Relaxed structures from a DFT study of a Si vacancy near the interface of SiO2 on Si(001) under 1.5% biaxial tension

They can include metastable forms and reference structures, such as a clean host or a free molecule. Learned potentials proposed many of the starting structures, and made any amorphous part.

A periodic cell (H12O138Si265, charge -2), relaxed in HSE06:
415
Lattice="11.0519 11.0519 0 -11.0519 11.0519 0 0.5807 0.1501 29.684" pbc="T T T"
O -8.184 8.325 0.2
O 2.878 8.326 0.196
O -2.591 2.752 0.306
O -2.593 13.812 0.305
Si 1.722 7.223 0.651
Si -7.06 9.455 0.677
Si 4.002 9.456 0.673
Si -9.714 12.341 0.741
Si 1.337 12.348 0.746
Si 4.483 15.248 0.684
Si -6.558 15.258 0.679
Si 1.709 18.275 0.65
Si -3.435 7.523 0.826
Si -1.719 9.28 0.78
Si -3.682 12.671 0.812
Si 7.374 12.658 0.806
Si -3.44 18.568 0.817
Si -1.728 20.317 0.769
Si -1.472 3.824 0.895
Si -1.476 14.885 0.895
Si 2.912 5.53 1.893
Si 2.895 16.577 1.888
Si -2.584 5.608 2.007
Si -5.365 8.348 1.963
Si 0.128 8.346 1.998
Si 5.696 8.349 1.965
Si -8.178 11.076 2.013
Si 2.881 11.078 2.007
Si -2.584 16.669 2.012
Si 0.113 19.395 1.998
Si -2.604 11.044 2.115
Si 8.447 11.024 2.107
Si -5.273 13.889 2.086
Si 5.775 13.871 2.077
Si 0.077 2.65 2.187
Si 0.075 13.715 2.187
Si 1.54 4.156 3.313
Si -6.743 6.892 3.284
Si 4.333 6.895 3.294
Si -6.745 12.472 3.329
Si 4.311 12.46 3.337
Si 1.526 15.216 3.326
Si -3.955 4.232 3.413
Si -1.161 6.903 3.378
Si -9.568 9.716 3.378
Si -4.079 9.736 3.401
Si 1.509 9.714 3.381
Si 6.978 9.727 3.416
Si -3.955 15.308 3.425
Si -1.171 17.962 3.396
Si 9.802 12.346 3.523
Si -1.256 12.38 3.535
Si 0.199 5.528 4.716
Si -5.397 5.561 4.715
Si -8.142 8.293 4.651
Si -2.63 8.302 4.667
Si 2.953 8.301 4.667
Si -5.407 11.117 4.745
Si -8.13 13.846 4.683
Si 2.914 13.841 4.674
Si 0.19 16.592 4.74
Si -2.618 19.368 4.702
Si -2.612 2.784 4.752
Si -10.898 11.021 4.827
Si 0.154 11.025 4.799
Si 5.652 11.109 4.762
Si -2.604 13.891 4.78
Si -5.37 16.641 4.752
Si -4.002 6.936 6.043
Si 1.579 6.924 6.034
Si -6.787 9.693 6.027
Si 1.532 12.458 6.048
Si -6.754 15.231 6.046
Si 4.282 15.217 6.042
Si -1.192 4.15 6.055
Si -1.263 9.65 6.072
Si 4.318 9.678 6.086
Si -9.505 12.466 6.063
Si -4.008 12.496 6.073
Si 7.057 12.461 6.101
Si -1.212 15.275 6.13
Si -3.977 18.019 6.103
Si 1.544 17.995 6.068
Si -1.258 20.709 6.124
Si 0.159 2.772 7.418
Si -2.616 5.523 7.361
Si 2.945 5.566 7.411
Si -5.401 8.316 7.376
Si 0.145 8.269 7.372
Si -8.146 11.066 7.393
Si -2.633 11.072 7.394
Si 2.892 11.058 7.378
Si 0.149 13.823 7.407
Si 5.657 13.843 7.393
Si -5.365 13.88 7.407
Si 2.911 16.595 7.399
Si 5.763 8.368 7.497
Si 8.441 11.077 7.47
Si -2.565 16.718 7.507
Si 0.155 19.357 7.452
Si 1.56 4.159 8.723
Si -1.23 6.885 8.705
Si -4.032 9.699 8.726
Si 1.504 9.669 8.711
Si -1.25 12.444 8.749
Si -6.758 12.477 8.692
Si 4.261 12.45 8.696
Si 1.524 15.199 8.731
Si 7.063 15.201 8.726
Si -3.969 15.262 8.746
Si 4.281 17.987 8.745
Si 4.334 6.954 8.761
Si 9.887 12.415 8.79
Si 1.486 20.808 8.759
Si 7.188 9.694 8.948
Si -1.225 18.149 8.957
Si -2.637 8.27 10.01
Si 5.621 11.103 10.043
Si 0.141 5.499 10.051
Si 5.761 5.616 10.108
Si 2.886 8.311 10.077
Si 0.131 11.034 10.069
Si -5.427 11.097 10.052
Si -2.635 13.837 10.096
Si 2.907 13.813 10.06
Si 8.419 13.792 10.072
Si -8.091 13.85 10.065
Si 0.15 16.57 10.063
Si 5.68 16.583 10.057
Si 2.854 19.366 10.061
Si 0.034 21.987 10.211
Si 8.756 8.661 10.688
Si -9.506 12.405 11.279
Si -1.239 4.125 11.4
Si 4.357 4.19 11.399
Si -3.99 6.909 11.395
Si 1.516 6.872 11.388
Si -1.281 9.63 11.365
Si -6.82 9.724 11.383
Si 4.249 9.73 11.402
Si 1.536 12.413 11.392
Si 6.977 12.438 11.419
Si -4.073 12.47 11.416
Si -1.24 15.215 11.43
Si 4.305 15.188 11.394
Si 1.509 17.926 11.412
Si 7.152 7.008 11.468
Si 8.31 10.711 12.33
Si -0.176 19.242 12.416
Si 0.162 2.667 12.634
Si -5.41 8.333 12.648
Si 2.925 5.498 12.731
Si 0.07 8.202 12.695
Si 5.603 8.301 12.693
Si -2.717 10.999 12.654
Si 0.16 13.79 12.7
Si 2.948 16.567 12.726
Si -2.615 5.515 12.754
Si -8.227 11.065 12.758
Si 2.876 11.07 12.815
Si -5.428 13.848 12.843
Si 5.631 13.845 12.817
Si -2.641 16.558 12.816
Si 9.71 12.162 13.63
Si 1.301 20.555 13.778
Si -1.309 12.372 13.892
Si 1.54 4.059 14.005
Si 4.279 6.956 14.045
Si 1.44 9.563 13.994
Si 6.963 9.655 14.014
Si 1.573 15.155 14.042
Si 4.325 18.024 14.014
Si -4.083 9.656 14.061
Si 7.06 15.233 14.136
Si -1.237 17.925 14.124
Si -1.261 6.868 14.152
Si -6.834 12.445 14.186
Si 4.249 12.477 14.218
Si -4.008 15.228 14.198
Si 10.979 10.838 15.1
Si 8.507 13.603 15.115
Si -0.034 10.902 15.212
Si 2.758 19.318 15.231
Si -2.553 13.727 15.348
Si 0.191 5.408 15.372
Si -5.225 5.813 15.449
Si 2.821 8.249 15.376
Si -2.702 8.297 15.435
Si 8.33 8.276 15.394
Si 0.194 16.487 15.386
Si 3.039 2.989 15.539
Si 5.788 5.806 15.473
Si -5.416 11.042 15.471
Si 5.654 11.03 15.459
Si 3.063 14.072 15.569
O 0.965 0.812 15.856
O 1.029 11.91 15.948
Si -0.851 3.58 16.418
Si -7.037 9.71 16.605
Si 9.468 9.866 16.623
Si 7.381 12.192 16.626
Si -0.797 14.719 16.572
Si 4.216 4.661 16.665
Si 1.768 6.59 16.701
Si 4.08 9.729 16.682
Si -1.565 9.881 16.684
Si -3.692 12.185 16.709
Si 4.242 15.758 16.658
Si 1.781 17.682 16.652
Si 0.766 1.976 16.959
O 2.282 2.566 16.983
Si -4.075 7.224 17.029
Si 6.983 7.213 17.02
Si 0.816 13.084 17.039
O 2.329 13.682 17.039
O 2.995 5.629 17.233
O -2.62 11.035 17.226
O 8.451 11.055 17.173
O 3.036 16.757 17.197
H -7.911 10.643 17.372
H 3.187 10.655 17.434
H -1.407 3.928 17.743
O 6.89 13.154 17.863
O -6.006 15.062 17.917
H -1.202 15.104 17.942
O 5.063 15.12 17.924
O 1.011 18.329 17.945
O -0.956 20.144 17.939
O 1.002 7.24 17.993
O -0.945 9.086 17.987
O -4.209 13.085 17.98
Si -5.635 8.64 18.117
Si 5.479 8.637 18.161
O 0.288 1.258 18.332
O 0.337 12.33 18.39
Si -4.674 14.495 18.627
Si 6.396 14.508 18.594
O -3.449 15.574 18.644
O -3.443 4.544 18.674
O -1.417 6.535 18.726
Si -0.341 7.762 18.711
O -1.416 17.597 18.711
Si -0.342 18.829 18.666
Si -2.994 6.105 18.896
Si -2.989 17.139 18.877
O 6.093 9.919 19.017
O -5.053 9.95 18.955
O -6.187 7.626 19.302
O 4.893 7.621 19.329
Si 0.059 1.23 19.919
Si 0.071 12.276 19.968
O 5.952 14.122 20.088
O -5.123 14.193 20.139
O 0.085 8.243 20.202
O 0.092 19.31 20.156
O -1.524 12.215 20.314
O 9.524 12.231 20.307
O 0.751 2.563 20.497
O -3.232 6.375 20.502
Si -5.283 10.516 20.456
Si 5.796 10.503 20.499
O -10.351 10.896 20.492
O 0.704 10.883 20.529
O -3.232 17.385 20.488
O -6.227 11.821 20.562
O 4.816 11.786 20.562
O 0.745 13.603 20.574
O 3.362 13.945 20.763
O -7.701 13.953 20.811
Si -6.374 7.777 20.905
Si 4.698 7.765 20.93
O -3.842 10.951 21.027
Si -6.214 13.38 20.998
Si 4.843 13.356 20.965
O 1.742 4.971 21.131
O 7.207 10.996 21.098
Si 0.036 20.605 21.118
Si 0.034 9.546 21.159
O 1.752 16.007 21.157
O 3.158 18.377 21.246
Si 1.884 3.345 21.336
O 3.172 7.327 21.262
O -6.018 9.32 21.29
O 5.065 9.303 21.329
O 9.526 9.865 21.428
Si -2.315 11.273 21.379
Si 8.756 11.285 21.386
Si 1.917 14.383 21.357
O -1.525 9.865 21.469
O -5.402 6.822 21.77
O 5.663 6.795 21.787
Si 2.431 6.12 22.047
Si -3.927 6.193 21.955
Si -3.908 17.223 21.952
Si 2.435 17.174 22.053
O -4.006 4.634 22.42
O -3.98 15.672 22.444
O 0.798 9.226 22.541
O -5.702 13.583 22.523
O 5.345 13.587 22.489
O 0.797 20.282 22.502
O -2.264 12.025 22.798
O 8.863 12.008 22.818
O 1.616 2.902 22.863
O 3.564 5.319 22.876
O 1.72 13.925 22.889
O 3.579 16.389 22.883
O 1.384 6.744 23.106
O -3.176 7.015 23.141
O 1.387 17.807 23.105
O -3.142 18.064 23.114
Si 6.3 14.573 23.345
Si -4.747 14.577 23.372
H 2.049 3.367 23.583
H 2.132 14.415 23.604
Si 0.701 8.091 23.683
Si 0.71 19.166 23.663
O -0.833 7.773 24.005
O -0.819 18.849 24.011
O -3.741 13.639 24.227
O 7.322 13.632 24.176
Si -2.834 12.294 24.271
Si 8.23 12.291 24.263
Si 4.016 5.185 24.406
O -5.661 15.404 24.423
O 5.392 15.382 24.417
Si 4.03 16.236 24.411
Si -2.292 7.314 24.466
Si -2.279 18.371 24.45
O -3.691 10.977 24.73
O 7.357 10.979 24.71
O 4.216 6.648 25.047
O 1.415 8.607 25.026
O 1.439 19.701 24.99
O 2.8 4.338 25.079
O 2.807 15.399 25.083
O 4.245 17.694 25.057
O -1.551 12.583 25.22
O 9.481 12.586 25.25
O -2.157 5.93 25.314
O -2.145 16.986 25.297
O -2.907 8.521 25.381
O 8.139 8.52 25.361
O -5.425 8.915 25.499
O 5.622 8.912 25.479
H -8.136 10.637 25.501
H 2.886 10.618 25.473
Si -3.999 9.693 25.688
Si 7.048 9.692 25.667
O 0.827 2.757 25.909
O 0.834 13.809 25.904
Si 4.703 7.737 26.145
Si -8.814 9.492 26.119
Si 2.227 9.48 26.123
Si -6.344 7.737 26.159
Si -0.669 13.334 26.347
Si -0.675 2.285 26.364
Si 2.106 3.641 26.364
Si 2.111 14.694 26.363
O -1.466 3.671 26.725
O -7.676 8.474 26.731
O 3.382 8.482 26.735
O -1.465 14.719 26.705
Si -1.881 16.299 26.742
Si -1.884 5.249 26.76
O -7.811 13.766 27.043
O 3.246 13.765 27.037
O 5.555 6.872 27.237
O 1.198 10.071 27.238
O -4.014 10.343 27.182
O 7.034 10.34 27.162
O -5.577 15.229 27.152
O 5.477 15.234 27.157
O 1.196 21.122 27.228
O -5.497 6.878 27.26
O 1.675 4.828 27.356
O 1.678 15.875 27.361
O -0.662 17.13 27.446
O -0.444 1.162 27.525
O -0.664 6.083 27.46
O -0.448 12.212 27.511
O -5.596 12.52 27.508
O 5.462 12.522 27.504
O -3.272 5.399 27.577
O -3.271 16.446 27.555
Si -6.362 13.928 27.744
Si 4.694 13.928 27.741
Si -4.86 16.538 27.816
Si 6.19 16.54 27.832
Si 0.236 10.916 28.243
Si 11.29 10.91 28.242
Si -4.792 11.302 28.24
Si 6.266 11.299 28.229
Si 0.63 5.59 28.32
Si 0.628 16.643 28.315
O -0.868 9.909 28.886
O 10.185 9.899 28.877
O 1.457 6.784 29.033
O -5.837 10.36 29.045
O 5.224 10.359 29.04
O 1.449 17.842 29.026
H -3.133 7.423 29.075
H -3.144 18.459 29.069
O -3.716 12.022 29.202
O 7.349 12.013 29.187
O -6.548 14.268 29.315
O 4.501 14.262 29.311
O 0.056 4.514 29.363
O 0.05 15.572 29.361
O -5.128 16.468 29.415
O 5.917 16.463 29.43
H 2.503 2.372 29.462
O -9.977 11.407 29.525
O 1.068 11.423 29.524
H 2.501 13.434 29.468
